Relaxed structures: P63/mmc Re(0001) on R-3 ZnGeO3(0001)

3 cells of Re(0001) on 1 of ZnGeO3(0001), with [1-100] along [1-210]; the film is strained by +4.2% and +4.2% in the plane and −2.7% along its normal. The learned potential PET-MAD placed the film on the substrate, for up to three pairs of terminations. DFT then relaxed up to 6 Å on each side of the interface, with the rest of the substrate held and the rest of the film rigid, and the same atoms of each slab alone.

The interface (Ge8O24Re18Zn8), relaxed in r2SCAN+rVV10:
58
Lattice="4.9655 0 0 -2.4827 4.3002 0 0 0 43.2" pbc="T T F"
Zn -2.481 4.299 6.983
O 1.858 0.025 7.26
O 4.014 1.595 7.259
O 1.577 2.681 7.263
Ge -0.001 2.866 8.219
Ge 2.482 1.433 8.377
O 0.867 1.595 9.369
O -1.532 2.75 9.371
O 0.666 4.253 9.371
Zn -2.482 4.299 10.191
Zn 0 2.867 11.085
O 1.509 0.121 11.873
O 4.107 1.246 11.873
O 1.833 2.933 11.873
Ge 2.483 1.433 12.781
Ge 0 0 13.078
O 3.342 0.187 13.987
O 0.974 1.313 13.987
O 3.132 2.8 13.987
Zn 0 2.867 14.764
Zn 2.483 1.433 15.691
O -0.65 1.5 16.468
O 1.509 2.988 16.468
O -0.859 4.113 16.468
Ge 0 0 17.377
Ge 0 2.867 17.674
O 0.65 1.367 18.582
O -1.624 3.054 18.582
O 0.974 4.179 18.582
Zn 2.482 1.433 19.343
Zn 2.482 4.298 20.29
O 1.827 0.044 21.069
O 4.011 1.557 21.069
O 1.608 2.692 21.07
Ge -0.001 2.864 22.057
Ge 2.482 1.431 22.212
O 0.912 1.628 23.18
O -1.528 2.691 23.179
O 0.612 4.273 23.179
Zn 2.481 4.296 23.73
Re 0.857 1.488 25.655
Re 3.344 2.798 25.66
Re 0.753 4.29 25.661
Re 2.471 1.415 27.695
Re -0.008 2.846 27.697
Re 2.471 4.279 27.661
Re 3.335 0.029 29.953
Re 0.846 1.459 29.955
Re -1.638 2.9 29.954
Re 0.015 0.019 32.031
Re 2.498 1.452 32.031
Re 0.015 2.885 32.031
Re 3.328 0.017 34.25
Re 0.845 1.45 34.25
Re -1.638 2.884 34.25
Re 0.018 0.013 36.266
Re 2.5 1.446 36.266
Re 0.018 2.88 36.266

The strained slab of P63/mmc Re(0001) alone (Re18), relaxed in r2SCAN+rVV10:
18
Lattice="4.9655 0 0 -2.4827 4.3002 0 0 0 24" pbc="T T F"
Re 0.81 1.395 6.701
Re 3.292 2.828 6.702
Re 0.81 4.262 6.701
Re 2.458 1.383 8.714
Re -0.025 2.817 8.714
Re 2.458 4.25 8.714
Re 3.319 0.004 10.982
Re 0.836 1.437 10.982
Re -1.647 2.871 10.982
Re 2.486 1.427 13.06
Re 0.004 2.861 13.06
Re -2.479 4.294 13.06
Re 0.834 1.426 15.278
Re -1.649 2.859 15.278
Re 0.834 4.293 15.278
Re 2.489 1.421 17.294
Re 0.007 2.855 17.294
Re -2.476 4.288 17.294
